Relaxed point defects in In2AlGa3As6 (Pc)

Each is one defect in a periodic cell, named by the atoms that it adds and removes. Nearby atoms may have rearranged, and its site needn't be the most stable one. Unless it was free, the lattice is the bulk crystal's, which may come from another functional.

One As vacancy (Al6As35Ga18In12, charge -3), relaxed in r2SCAN+rVV10:
71
Lattice="9.4209 0 -6.671 0 -12.2982 0 -2.4159 0 -13.3632" pbc="T T T"
Ga 6.991 -7.148 -19.997
Al 6.979 -3.147 -20.01
As 7.199 -3.232 -17.553
As 3.528 -9.294 -17.548
As 7.019 -7.169 -17.538
As 7.036 -11.169 -17.404
As 3.548 -5 -17.429
Al 5.855 -9.143 -16.698
Ga 5.893 -5.146 -16.707
In 5.876 -1.134 -16.709
In 2.271 -7.138 -16.594
Ga 2.293 -3.062 -16.6
As 2.233 -11.264 -14.274
As -1.163 -9.096 -14.21
As 5.903 -9.069 -14.226
As 5.746 -5.139 -14.238
As 2.287 -3.075 -14.102
As -1.186 -1.151 -14.072
As 5.882 -1.183 -14.094
As 2.25 -7.112 -13.961
In 4.707 -11.242 -13.374
Ga 1.179 -1.006 -13.367
In -2.403 -11.243 -13.345
Ga 1.182 -9.232 -13.342
Ga 4.617 -7.149 -13.311
Al 4.631 -3.147 -13.299
In 0.839 -5.029 -12.624
As 8.146 -1.051 -10.963
As 1.218 -9.363 -10.889
As 8.303 -9.315 -10.915
As 4.473 -7.059 -10.863
As 1.067 -0.956 -10.923
As 4.766 -11.156 -10.762
As 8.269 -5.015 -10.795
As 4.658 -3.307 -10.841
Ga 0.387 -3.3 -10.427
In 0.334 -6.886 -10.33
Ga 7.091 -11.285 -10.067
Al 3.524 -9.167 -10.051
In 6.963 -7.187 -10.06
Ga 6.986 -3.044 -10.057
In 3.54 -1.073 -10.066
Ga -0.037 -11.26 -10.036
Ga 2.842 -5.089 -10.036
As 0.123 -3.03 -7.772
As -0.144 -11.301 -7.58
As 6.962 -11.291 -7.563
As 3.57 -9.094 -7.558
As 0.062 -7.264 -7.609
As 7.111 -2.947 -7.57
As 3.405 -5.145 -7.544
As 7.102 -7.284 -7.436
As 3.548 -1.151 -7.428
In -1.165 -5.101 -6.753
Ga -1.171 -1.11 -6.795
In 2.332 -11.244 -6.697
Ga -1.173 -9.215 -6.74
Ga 5.872 -9.249 -6.674
Ga 2.315 -7.146 -6.668
In 5.852 -5.095 -6.681
Al 2.333 -3.151 -6.663
Ga 5.863 -1.031 -6.672
As 2.235 -7.168 -4.205
As 2.42 -3.202 -4.19
As 5.796 -1.037 -4.194
As 2.39 -11.164 -4.076
Ga 4.735 -11.27 -3.358
Al 1.17 -9.18 -3.31
Ga 1.158 -5.132 -3.319
In 1.165 -1.073 -3.313
As 1.073 -5.14 -0.872

One As vacancy (Al6As35Ga18In12, charge +1), relaxed in r2SCAN+rVV10:
71
Lattice="9.4209 0 -6.671 0 -12.2982 0 -2.4159 0 -13.3632" pbc="T T T"
As 6.974 -7.152 -17.589
As 7.034 -3.222 -17.591
As 7.044 -11.166 -17.456
As 3.543 -9.338 -17.547
As 3.506 -5.028 -17.431
Al 5.87 -9.166 -16.708
Ga 5.83 -5.185 -16.695
In 5.818 -1.042 -16.69
Ga 2.264 -3.099 -16.602
As 2.206 -11.325 -14.26
As 5.906 -9.1 -14.253
As 5.744 -5.148 -14.243
As 2.301 -7.265 -14.063
As 2.272 -3.11 -14.076
As 5.86 -1.164 -14.094
As -1.205 -1.14 -14.106
In 4.667 -11.24 -13.38
Ga 1.141 -9.303 -13.374
Ga 4.643 -7.176 -13.419
Al 4.634 -3.152 -13.374
Ga 1.121 -1.054 -13.39
Ga 8.181 -1.003 -13.379
In 1.026 -5.245 -12.862
As 8.306 -9.328 -10.958
As 1.189 -9.288 -10.916
As 4.598 -7.231 -10.948
As 4.764 -3.168 -10.907
As 1.058 -0.958 -10.925
As 8.131 -0.999 -10.918
As 4.717 -11.163 -10.777
As 8.303 -5.015 -10.745
In 0.156 -6.852 -10.346
Ga 7.04 -11.257 -10.049
Ga -0.071 -11.207 -10.026
Al 3.473 -9.212 -10.009
In 7.079 -7.216 -10.017
Ga 7.089 -3.026 -10.013
Ga -0.225 -2.764 -9.956
In 3.51 -1.046 -9.982
Ga 3.903 -5.185 -9.903
As -0.143 -11.28 -7.584
As 6.947 -11.288 -7.566
As 3.58 -9.105 -7.553
As 0.055 -7.218 -7.642
As 3.373 -5.145 -7.556
As 7.121 -2.948 -7.554
As 0.036 -2.974 -7.547
As 7.08 -7.302 -7.418
As 3.562 -1.122 -7.392
Ga -1.187 -9.205 -6.783
In 2.316 -11.226 -6.676
Ga 5.872 -9.278 -6.65
Ga 2.302 -7.2 -6.706
Ga 9.396 -7.16 -6.677
In -1.206 -5.139 -6.686
In 5.888 -5.092 -6.681
Al 2.352 -3.093 -6.675
Ga 5.884 -1.027 -6.653
As 2.223 -7.169 -4.251
As 2.41 -3.217 -4.207
As 5.764 -1.063 -4.175
As 2.397 -11.158 -4.077
Ga 4.721 -11.292 -3.346
Al 1.166 -9.186 -3.339
In 4.673 -7.203 -3.319
Ga 1.206 -5.149 -3.308
In 1.18 -1.061 -3.347
As 1.24 -9.089 -0.881
As 1.12 -5.157 -0.839
In -0.001 -11.229 -0.031
Al 0.01 -3.136 -0.034

One As vacancy (Al6As35Ga18In12, charge -1), loosely relaxed in r2SCAN+rVV10:
71
Lattice="9.4209 0 -6.671 0 -12.2982 0 -2.4159 0 -13.3632" pbc="T T T"
As 6.831 -7.203 -17.597
As 7.049 -3.25 -17.585
As 7.06 -11.174 -17.464
As 3.501 -9.328 -17.533
As 3.476 -5 -17.497
Al 5.813 -9.211 -16.702
Ga 5.786 -5.193 -16.695
In 5.841 -1.055 -16.712
In 2.254 -7.154 -16.634
Ga 2.273 -3.085 -16.582
As 5.919 -9.122 -14.254
As 2.204 -11.316 -14.245
As 5.721 -5.151 -14.235
As -1.102 -5.159 -14.099
As 2.294 -3.136 -14.068
As -1.191 -1.152 -14.103
As 5.89 -1.15 -14.119
As 2.303 -7.22 -13.997
In 4.675 -11.248 -13.371
Ga 1.149 -9.278 -13.356
Ga 4.656 -7.212 -13.37
Al -2.362 -3.188 -13.395
Ga 1.152 -1.082 -13.397
Ga 8.201 -1.006 -13.373
In 8.198 -5.157 -13.337
Al 4.657 -3.114 -13.345
In 1.299 -5.246 -12.385
As 1.18 -9.325 -10.893
As 8.309 -9.323 -10.938
As 4.579 -7.143 -10.928
As 4.85 -3.168 -10.898
As 1.082 -1.011 -10.92
As 8.155 -0.99 -10.912
As 4.726 -11.142 -10.767
As 8.338 -5.014 -10.712
Ga 3.305 -5.027 -10.394
In -0.027 -6.954 -10.321
Ga -0.045 -11.26 -10.027
Ga 7.054 -11.252 -10.042
Al 3.497 -9.154 -10.043
In 7.03 -7.199 -10.038
Ga 7.112 -3.017 -10.007
Ga -0.18 -2.847 -9.958
In 3.569 -1.073 -10.018
As 3.32 -5.118 -7.796
As -0.116 -11.293 -7.582
As 6.946 -11.283 -7.553
As 3.58 -9.073 -7.565
As 0.023 -7.253 -7.617
As 0.037 -2.995 -7.534
As 7.151 -2.965 -7.54
As 7.093 -7.278 -7.436
As 3.571 -1.141 -7.406
Ga -1.178 -9.232 -6.753
Ga 2.307 -7.115 -6.755
In 5.777 -5.095 -6.787
In 2.357 -11.223 -6.687
Ga 5.874 -9.248 -6.654
Ga 9.417 -7.106 -6.682
Al 2.371 -3.149 -6.7
Ga 5.895 -1.043 -6.652
As 2.236 -7.146 -4.268
As 2.43 -3.226 -4.217
As 5.773 -1.048 -4.171
As 2.391 -11.156 -4.079
In 1.198 -1.072 -3.351
Ga 4.708 -11.286 -3.335
Al 1.177 -9.165 -3.35
Ga 1.237 -5.145 -3.23
As 1.242 -9.074 -0.883
In 0.013 -11.229 -0.043

One As vacancy (Al6As35Ga18In12, charge -2, atomic moments summing to 0.6 μB), loosely relaxed in r2SCAN+rVV10:
71
Lattice="9.4209 0 -6.671 0 -12.2982 0 -2.4159 0 -13.3632" pbc="T T T"
As 6.848 -7.181 -17.587
As 7.017 -3.207 -17.588
As 7.054 -11.162 -17.459
As 3.498 -9.308 -17.53
As 3.463 -5.003 -17.483
Al 5.818 -9.193 -16.706
Ga 5.79 -5.151 -16.713
In 5.826 -1.054 -16.716
In 2.244 -7.145 -16.578
Ga 2.258 -3.076 -16.578
As 2.205 -11.282 -14.254
As 5.907 -9.109 -14.254
As -1.171 -9.076 -14.238
As 5.726 -5.148 -14.242
As -1.097 -5.14 -14.08
As 2.28 -3.111 -14.054
As -1.189 -1.158 -14.097
As 5.888 -1.146 -14.118
As 2.249 -7.109 -13.928
In 4.675 -11.244 -13.368
Ga 1.167 -9.229 -13.356
Ga 4.626 -7.196 -13.373
Ga -2.403 -7.094 -13.368
Al 4.649 -3.115 -13.353
Ga 1.163 -1.041 -13.369
In 1.262 -5.062 -12.135
As 1.196 -9.33 -10.891
As 8.321 -9.345 -10.928
As 4.634 -7.18 -10.924
As 4.834 -3.183 -10.9
As 1.032 -1.02 -10.914
As 8.168 -1.004 -10.945
As 4.725 -11.167 -10.759
As 8.341 -5.006 -10.725
Ga 3.365 -5.101 -10.361
In -0.005 -6.988 -10.266
Ga -0.01 -3.196 -10.248
Ga -0.037 -11.271 -10.043
Ga 7.059 -11.278 -10.048
Al 3.511 -9.166 -10.04
In 7.073 -7.206 -10.036
Ga 7.1 -3.011 -10.025
In 3.515 -1.089 -10.045
As 3.33 -5.129 -7.777
As 0.049 -3.013 -7.691
As -0.13 -11.296 -7.593
As 6.946 -11.286 -7.554
As 3.578 -9.081 -7.56
As 0.019 -7.258 -7.575
As 7.131 -2.956 -7.559
As 7.105 -7.27 -7.431
As 3.555 -1.151 -7.423
In 5.779 -5.09 -6.772
Ga -1.192 -1.06 -6.76
In 2.342 -11.235 -6.694
Ga -1.189 -9.24 -6.742
Ga 5.878 -9.24 -6.656
Ga 2.311 -7.122 -6.736
In -1.203 -5.108 -6.69
Al 2.325 -3.155 -6.725
Ga 5.875 -1.039 -6.655
As 2.235 -7.142 -4.248
As 2.419 -3.225 -4.232
As 5.753 -1.038 -4.175
As 2.389 -11.158 -4.083
Ga 4.708 -11.275 -3.342
Al 1.186 -9.168 -3.341
In 1.195 -1.075 -3.342
Ga 1.23 -5.132 -3.21
In 0.017 -11.238 -0.037
Al 0.018 -3.187 -0.015

One As vacancy (Al6As35Ga18In12, charge -4, atomic moments summing to 0.6 μB), relaxed in r2SCAN+rVV10:
71
Lattice="9.4209 0 -6.671 0 -12.2982 0 -2.4159 0 -13.3632" pbc="T T T"
Ga 7 -7.137 -20.002
Al 6.993 -3.164 -20.004
As 3.54 -9.309 -17.551
As 7.21 -3.246 -17.552
As 7.012 -7.164 -17.543
As 7.056 -11.174 -17.406
As 3.53 -5.003 -17.445
Ga 2.317 -11.273 -16.71
Al 5.871 -9.15 -16.704
Ga 5.876 -5.139 -16.724
In 5.89 -1.143 -16.719
In 2.274 -7.157 -16.624
Ga 2.303 -3.044 -16.622
As 2.22 -11.271 -14.253
As -1.161 -9.095 -14.214
As 5.916 -9.082 -14.231
As 5.746 -5.138 -14.249
As 2.327 -3.035 -14.154
As -1.183 -1.157 -14.071
As 5.903 -1.168 -14.097
As 2.283 -7.16 -14.013
In 4.702 -11.245 -13.372
In -2.4 -11.244 -13.346
Ga 1.181 -9.233 -13.325
Ga 4.635 -7.161 -13.323
Al 4.652 -3.131 -13.308
Ga 1.178 -1.022 -13.339
In 0.992 -5.031 -12.701
As 1.177 -9.303 -10.869
As 8.301 -9.331 -10.898
As 4.478 -7.056 -10.877
As 4.663 -3.307 -10.85
As 1.024 -1.05 -10.898
As 8.131 -1.02 -10.916
As 4.737 -11.158 -10.754
As 8.257 -5.013 -10.777
In 0.306 -6.755 -10.277
Ga 0.403 -3.494 -10.336
Ga 0.002 -11.282 -10.058
Al 3.503 -9.152 -10.067
In 6.96 -7.197 -10.061
Ga 2.767 -5.078 -10.15
Ga 6.979 -3.034 -10.052
In 3.509 -1.09 -10.079
Ga 7.064 -11.275 -10.035
As 0.091 -2.986 -7.689
As -0.136 -11.295 -7.584
As 6.958 -11.281 -7.553
As 3.572 -9.081 -7.565
As 0.033 -7.273 -7.572
As 3.369 -5.132 -7.606
As 7.119 -2.951 -7.562
As 7.101 -7.272 -7.435
As 3.549 -1.154 -7.432
In 2.339 -11.238 -6.704
Ga -1.166 -9.228 -6.718
Ga 5.872 -9.24 -6.669
Ga 2.303 -7.13 -6.681
In -1.169 -5.09 -6.729
In 5.81 -5.088 -6.699
Al 2.318 -3.149 -6.653
Ga -1.163 -1.081 -6.732
Ga 5.866 -1.027 -6.677
As 2.232 -7.165 -4.214
As 2.421 -3.201 -4.186
As 5.801 -1.023 -4.206
As 2.392 -11.162 -4.079
Al 1.171 -9.18 -3.314
Ga 1.149 -5.133 -3.311
In 1.165 -1.069 -3.312
As 1.12 -5.143 -0.867

One Ga vacancy (Al6As36Ga17In12, charge -3), loosely relaxed in r2SCAN+rVV10:
71
Lattice="9.4209 0 -6.671 0 -12.2982 0 -2.4159 0 -13.3632" pbc="T T T"
Al 6.984 -3.128 -19.94
As 3.539 -9.34 -17.561
As 6.925 -7.159 -17.572
As 7.328 -3.241 -17.529
As 7.065 -11.179 -17.413
As 3.514 -5.006 -17.444
Ga 5.88 -5.046 -16.766
In 5.923 -1.186 -16.75
Ga 2.306 -11.298 -16.702
Al 5.864 -9.185 -16.703
Ga 2.295 -3.029 -16.662
As 5.767 -5.125 -14.273
As 2.209 -11.294 -14.246
As -1.165 -9.103 -14.232
As 5.917 -9.097 -14.233
As 2.366 -2.942 -14.203
As 2.343 -7.252 -14.087
As -1.186 -1.159 -14.088
As 5.922 -1.15 -14.111
In 4.69 -11.261 -13.371
Ga 1.162 -9.264 -13.352
Ga -2.406 -7.158 -13.353
Ga 4.686 -7.145 -13.376
Al 4.684 -3.119 -13.353
In -2.402 -11.259 -13.347
In 1.117 -5.07 -13.212
Ga 1.135 -1.001 -13.243
As 1.198 -9.343 -10.889
As 8.285 -9.35 -10.889
As 4.57 -7.153 -10.914
As 4.72 -3.208 -10.883
As 8.111 -1.009 -10.893
As 4.703 -11.189 -10.752
As 8.266 -4.999 -10.785
As 0.87 -1.238 -10.827
As 1.021 -4.732 -10.636
Ga 0.019 -11.368 -10.08
In 0.041 -7.095 -10.094
Ga 3.363 -5.141 -10.086
In 3.36 -1.078 -10.071
Ga 7.027 -11.289 -10.016
Al 3.508 -9.185 -10.042
In 7.039 -7.189 -10.035
Ga 7.022 -3.033 -10.011
As 0.082 -2.901 -7.765
As -0.141 -11.293 -7.587
As 6.954 -11.287 -7.551
As 3.577 -9.094 -7.56
As 3.381 -5.117 -7.585
As 0 -7.262 -7.453
As 7.121 -2.947 -7.545
As 7.099 -7.275 -7.421
As 3.546 -1.154 -7.433
In -1.14 -4.969 -6.751
In 2.325 -11.252 -6.704
Ga -1.182 -9.262 -6.701
Ga 5.88 -9.261 -6.672
Ga 2.318 -7.149 -6.702
In 5.833 -5.077 -6.689
Al 2.244 -3.107 -6.667
Ga -1.141 -1.098 -6.693
Ga 5.852 -1.026 -6.676
As 2.228 -7.159 -4.23
As 2.417 -3.198 -4.197
As 5.815 -1.021 -4.209
As 2.392 -11.167 -4.085
Al 1.172 -9.187 -3.334
In 4.699 -7.188 -3.328
Ga 1.158 -5.12 -3.322
In 1.153 -1.068 -3.318
As 1.078 -5.127 -0.874

One Ga vacancy (Al6As36Ga17In12, charge -2, atomic moments summing to 0.6 μB), loosely relaxed in r2SCAN+rVV10:
71
Lattice="9.4209 0 -6.671 0 -12.2982 0 -2.4159 0 -13.3632" pbc="T T T"
Al 6.98 -3.116 -19.931
As 3.537 -9.337 -17.559
As 6.921 -7.16 -17.573
As 7.339 -3.243 -17.513
As 7.065 -11.182 -17.414
As 3.515 -5.003 -17.438
Ga 5.88 -5.047 -16.77
In 5.917 -1.18 -16.76
Ga 2.304 -11.293 -16.701
Al 5.859 -9.185 -16.706
In 2.28 -7.181 -16.686
Ga 2.289 -3.025 -16.675
As 5.759 -5.129 -14.275
As 2.21 -11.29 -14.241
As -1.166 -9.104 -14.231
As 5.911 -9.098 -14.234
As 2.363 -2.93 -14.201
As 2.336 -7.24 -14.069
As -1.186 -1.156 -14.084
As 5.908 -1.155 -14.122
In 4.687 -11.255 -13.375
Ga 1.155 -9.257 -13.353
Ga -2.405 -7.162 -13.354
Ga 4.681 -7.141 -13.372
Al 4.68 -3.124 -13.35
In -2.405 -11.256 -13.349
In 1.099 -5.041 -13.232
Ga 1.127 -0.99 -13.239
As 8.282 -9.351 -10.886
As 1.202 -9.341 -10.891
As 4.56 -7.145 -10.912
As 4.723 -3.198 -10.881
As 8.126 -1.029 -10.93
As 4.708 -11.188 -10.76
As 8.274 -5 -10.78
As 0.87 -1.244 -10.809
As 1.028 -4.753 -10.618
Ga 0.017 -11.358 -10.086
In 0.023 -7.11 -10.077
Ga 3.381 -5.12 -10.06
In 3.364 -1.066 -10.074
Ga 7.031 -11.298 -10.037
Al 3.51 -9.182 -10.04
In 7.031 -7.187 -10.034
Ga 7.025 -3.031 -10.017
As 0.095 -2.951 -7.747
As -0.133 -11.289 -7.594
As 6.959 -11.293 -7.563
As 3.579 -9.099 -7.559
As 3.402 -5.131 -7.571
As 7.123 -2.945 -7.546
As 0.004 -7.283 -7.442
As 7.104 -7.278 -7.42
As 3.554 -1.148 -7.44
Ga -1.162 -1.077 -6.752
In 2.329 -11.254 -6.699
Ga -1.198 -9.269 -6.692
Ga 5.881 -9.263 -6.678
Ga 2.323 -7.155 -6.696
In 5.853 -5.079 -6.684
In -1.16 -5.012 -6.748
Al 2.287 -3.114 -6.677
Ga 5.855 -1.022 -6.681
As 2.23 -7.158 -4.224
As 2.407 -3.192 -4.198
As 5.815 -1.02 -4.211
As 2.393 -11.164 -4.084
Al 1.17 -9.185 -3.333
Ga 1.164 -5.118 -3.322
In 1.154 -1.057 -3.318
As 1.066 -5.122 -0.864

One Al vacancy (Al5As36Ga18In12, charge -3), loosely relaxed in r2SCAN+rVV10:
71
Lattice="9.4209 0 -6.671 0 -12.2982 0 -2.4159 0 -13.3632" pbc="T T T"
In 7.003 -11.216 -19.883
Ga 7.019 -7.155 -19.919
As 7.074 -3.198 -17.566
As 3.796 -9.387 -17.52
As 6.75 -7.387 -17.504
As 3.525 -5.035 -17.422
As 6.904 -10.89 -17.308
In 5.93 -0.95 -16.755
Ga 5.9 -5.221 -16.748
Ga 2.331 -3.031 -16.707
As 5.951 -9.061 -14.452
As 2.227 -11.277 -14.267
As 5.731 -5.144 -14.26
As -1.178 -9.093 -14.217
As 2.377 -2.948 -14.232
As 2.38 -7.295 -14.119
As -1.2 -1.109 -14.083
As 5.878 -1.119 -14.115
In 4.737 -11.123 -13.416
Ga 1.139 -9.267 -13.355
Ga 4.737 -7.251 -13.37
In 1.143 -5.113 -13.38
In 8.202 -5.108 -13.387
Al -2.386 -3.116 -13.356
Al 4.694 -3.115 -13.373
Ga 1.141 -0.997 -13.376
Ga 8.196 -0.999 -13.376
Ga 8.114 -9.263 -13.347
As 1.184 -9.359 -10.884
As 8.296 -9.349 -10.872
As 4.565 -7.164 -10.898
As 4.744 -3.201 -10.894
As 1.036 -1.002 -10.912
As 8.118 -1.007 -10.902
As 4.724 -11.146 -10.779
As 1.164 -5.042 -10.763
As 8.275 -5.022 -10.768
Ga -0.178 -11.292 -10.089
In -0.182 -7.229 -10.08
Ga 7.037 -11.273 -9.996
Al 3.484 -9.184 -10.008
In 7.031 -7.216 -9.995
Ga 3.489 -5.14 -10.019
Ga -0.035 -3.037 -10.047
Ga 7.056 -3.037 -10.009
In 3.504 -1.043 -10.029
As -0.153 -11.27 -7.588
As 3.406 -5.136 -7.556
As 0.036 -2.945 -7.562
As 6.967 -11.277 -7.547
As 3.58 -9.102 -7.546
As 7.129 -2.954 -7.541
As 0.003 -7.307 -7.444
As 7.112 -7.31 -7.403
As 3.559 -1.131 -7.415
In 2.296 -11.228 -6.686
Ga 2.312 -7.18 -6.685
In 5.89 -5.116 -6.663
Al 2.336 -3.111 -6.674
Ga 5.89 -1.004 -6.665
Ga 5.863 -9.28 -6.566
As 2.266 -7.172 -4.22
As 2.418 -3.193 -4.204
As 5.812 -1.001 -4.209
As 2.391 -11.153 -4.077
Ga 4.754 -11.196 -3.397
In 4.788 -7.335 -3.391
Al 1.17 -9.18 -3.311
Ga 1.183 -5.145 -3.34
In 1.166 -1.043 -3.326
As 1.076 -5.143 -0.887

One Al vacancy (Al5As36Ga18In12, charge -2, atomic moments summing to 0.6 μB), loosely relaxed in r2SCAN+rVV10:
71
Lattice="9.4209 0 -6.671 0 -12.2982 0 -2.4159 0 -13.3632" pbc="T T T"
In 6.985 -11.189 -19.906
Ga 7.014 -7.143 -19.914
As 7.079 -3.194 -17.566
As 3.807 -9.393 -17.504
As 6.75 -7.392 -17.489
As 3.526 -5.036 -17.422
As 6.907 -10.91 -17.295
Ga 5.899 -5.211 -16.755
Ga 2.321 -3.031 -16.71
In 5.907 -0.965 -16.737
As 5.968 -9.109 -14.443
As 2.222 -11.282 -14.268
As 5.738 -5.145 -14.267
As -1.179 -9.082 -14.212
As 2.374 -2.949 -14.234
As 2.37 -7.305 -14.125
As -1.207 -1.095 -14.067
As 5.882 -1.138 -14.105
In 4.723 -11.161 -13.413
Ga 1.135 -9.274 -13.351
Ga 8.146 -9.266 -13.352
Ga 4.722 -7.237 -13.42
In 1.142 -5.107 -13.385
In 8.206 -5.109 -13.383
Al -2.392 -3.108 -13.357
Al 4.684 -3.123 -13.367
Ga 1.134 -0.994 -13.374
Ga 8.201 -1.003 -13.372
As 1.186 -9.349 -10.881
As 8.288 -9.344 -10.87
As 4.582 -7.18 -10.932
As 4.741 -3.203 -10.891
As 1.023 -0.994 -10.911
As 8.119 -1.007 -10.896
As 4.729 -11.15 -10.776
As 1.169 -5.041 -10.77
As 8.278 -5.018 -10.767
Ga -0.164 -11.268 -10.061
In -0.179 -7.217 -10.08
Ga 7.041 -11.27 -9.997
Al 3.488 -9.182 -10.015
In 7.034 -7.205 -9.996
Ga 3.493 -5.148 -10.036
Ga -0.034 -3.033 -10.046
Ga 7.053 -3.035 -10.009
In 3.495 -1.042 -10.029
As -0.135 -11.28 -7.571
As 3.41 -5.143 -7.566
As 0.037 -2.95 -7.562
As 6.953 -11.271 -7.538
As 3.583 -9.099 -7.548
As 7.128 -2.957 -7.542
As 0.009 -7.303 -7.447
As 7.115 -7.308 -7.399
As 3.563 -1.133 -7.416
In 2.316 -11.23 -6.683
Ga 2.315 -7.178 -6.687
In 5.887 -5.114 -6.667
Al 2.337 -3.113 -6.68
Ga 5.89 -1.009 -6.666
Ga 5.856 -9.266 -6.558
As 2.268 -7.171 -4.221
As 2.413 -3.189 -4.201
As 5.805 -1.006 -4.211
As 2.393 -11.15 -4.074
Ga 4.753 -11.199 -3.399
In 4.785 -7.327 -3.398
Al 1.167 -9.175 -3.32
Ga 1.184 -5.141 -3.339
In 1.163 -1.034 -3.321
As 1.079 -5.138 -0.883

One In vacancy (Al6As36Ga18In11, charge -3), relaxed in r2SCAN+rVV10:
71
Lattice="9.4209 0 -6.671 0 -12.2982 0 -2.4159 0 -13.3632" pbc="T T T"
As 6.93 -7.157 -17.598
As 7.104 -3.217 -17.578
As 3.532 -9.319 -17.544
As 7.063 -11.163 -17.438
As 3.497 -5.017 -17.421
Ga 2.316 -11.286 -16.691
Al 5.856 -9.169 -16.699
Ga 5.835 -5.139 -16.698
In 5.851 -1.087 -16.704
In 2.278 -7.194 -16.526
Ga 2.315 -3.034 -16.546
As 2.181 -11.296 -14.237
As -1.156 -9.077 -14.223
As 5.903 -9.086 -14.23
As 5.705 -5.146 -14.235
As -1.024 -5.148 -14.126
As 2.22 -3.207 -14.119
As -1.176 -1.167 -14.073
As 5.879 -1.165 -14.087
As 2.17 -7.006 -13.948
In 4.659 -11.244 -13.384
Ga 1.221 -9.171 -13.416
Ga 4.525 -7.184 -13.413
In 8.183 -5.099 -13.358
Al -2.341 -3.237 -13.396
Al 4.552 -3.124 -13.396
Ga 1.202 -1.122 -13.406
Ga 8.207 -1.04 -13.367
As 1.189 -4.973 -11.182
As 1.199 -9.324 -10.916
As 8.297 -9.337 -10.892
As 4.552 -7.139 -10.923
As 4.735 -3.225 -10.909
As 1.016 -1.022 -10.924
As 8.127 -1.016 -10.894
As 4.714 -11.162 -10.76
As 8.29 -5.013 -10.745
In 0.038 -7.059 -10.118
Ga 3.351 -5.122 -10.08
Ga 0.04 -3.148 -10.064
Ga -0.017 -11.273 -10.047
Ga 7.041 -11.277 -10.022
Al 3.495 -9.163 -10.03
In 7.01 -7.192 -10.02
Ga 7.027 -3.048 -10.01
In 3.486 -1.084 -10.042
As -0.134 -11.292 -7.575
As 6.958 -11.285 -7.55
As 3.576 -9.089 -7.55
As 3.39 -5.135 -7.59
As 0.045 -2.966 -7.568
As 0.018 -7.274 -7.477
As 7.15 -2.965 -7.54
As 7.12 -7.282 -7.411
As 3.558 -1.156 -7.418
In 2.339 -11.243 -6.677
Ga -1.204 -9.253 -6.7
Ga 5.885 -9.252 -6.65
Ga 2.321 -7.153 -6.657
In 5.856 -5.096 -6.668
Ga 5.889 -1.037 -6.67
Al 2.332 -3.135 -6.641
As 2.248 -7.143 -4.202
As 2.438 -3.232 -4.182
As 5.784 -1.027 -4.211
As 2.39 -11.169 -4.065
Al 1.185 -9.169 -3.32
In 1.186 -1.096 -3.316
Ga 1.174 -5.132 -3.187
In 0.036 -11.239 -0.024
Ga 0.058 -7.05 -0.047

One In vacancy (Al6As36Ga18In11, charge -2, atomic moments summing to 0.6 μB), loosely relaxed in r2SCAN+rVV10:
71
Lattice="9.4209 0 -6.671 0 -12.2982 0 -2.4159 0 -13.3632" pbc="T T T"
As 6.924 -7.162 -17.594
As 7.084 -3.214 -17.581
As 3.519 -9.305 -17.522
As 7.052 -11.163 -17.439
As 3.502 -5.006 -17.434
Ga 2.31 -11.281 -16.7
Al 5.846 -9.167 -16.701
Ga 5.837 -5.143 -16.696
In 5.848 -1.073 -16.705
Ga 2.292 -3.037 -16.556
In 2.259 -7.158 -16.55
As 2.206 -11.291 -14.248
As -1.168 -9.09 -14.229
As 5.89 -9.085 -14.234
As 5.726 -5.145 -14.233
As -1.007 -5.163 -14.109
As 2.224 -3.19 -14.09
As -1.189 -1.16 -14.081
As 5.87 -1.165 -14.096
As 2.171 -7.032 -13.923
In 4.672 -11.242 -13.379
Ga 8.205 -9.25 -13.374
Ga 1.189 -9.197 -13.392
Ga 4.545 -7.166 -13.391
Al -2.341 -3.232 -13.402
Al 4.571 -3.129 -13.381
Ga 1.184 -1.091 -13.406
Ga 8.199 -1.046 -13.387
In 8.195 -5.098 -13.349
As 1.215 -5.005 -11.176
As 1.203 -9.343 -10.897
As 8.294 -9.339 -10.893
As 4.578 -7.158 -10.907
As 4.74 -3.212 -10.898
As 1.034 -1.008 -10.921
As 8.13 -1.026 -10.907
As 4.722 -11.162 -10.758
As 8.301 -5.009 -10.732
In 0.022 -7.098 -10.121
Ga 3.4 -5.132 -10.092
Ga 0.017 -3.112 -10.121
Ga -0.039 -11.275 -10.042
Ga 7.045 -11.281 -10.026
Al 3.5 -9.171 -10.019
In 7.031 -7.192 -10.016
Ga 7.03 -3.046 -10.013
In 3.497 -1.074 -10.029
As -0.142 -11.295 -7.575
As 3.377 -5.134 -7.598
As 0.046 -2.986 -7.607
As 6.958 -11.286 -7.542
As 3.582 -9.094 -7.54
As 0.024 -7.273 -7.473
As 7.151 -2.968 -7.542
As 7.122 -7.279 -7.407
As 3.565 -1.149 -7.412
In 2.334 -11.243 -6.676
Ga 2.327 -7.155 -6.664
In 5.85 -5.094 -6.693
Al 2.327 -3.123 -6.66
Ga 5.891 -1.038 -6.661
Ga 5.886 -9.244 -6.642
As 2.234 -7.145 -4.204
As 2.426 -3.226 -4.195
As 5.785 -1.032 -4.193
As 2.389 -11.169 -4.07
Al 1.18 -9.176 -3.326
In 1.181 -1.087 -3.325
Ga 1.181 -5.123 -3.187
In 0.028 -11.24 -0.021
Ga 0.057 -7.063 -0.043
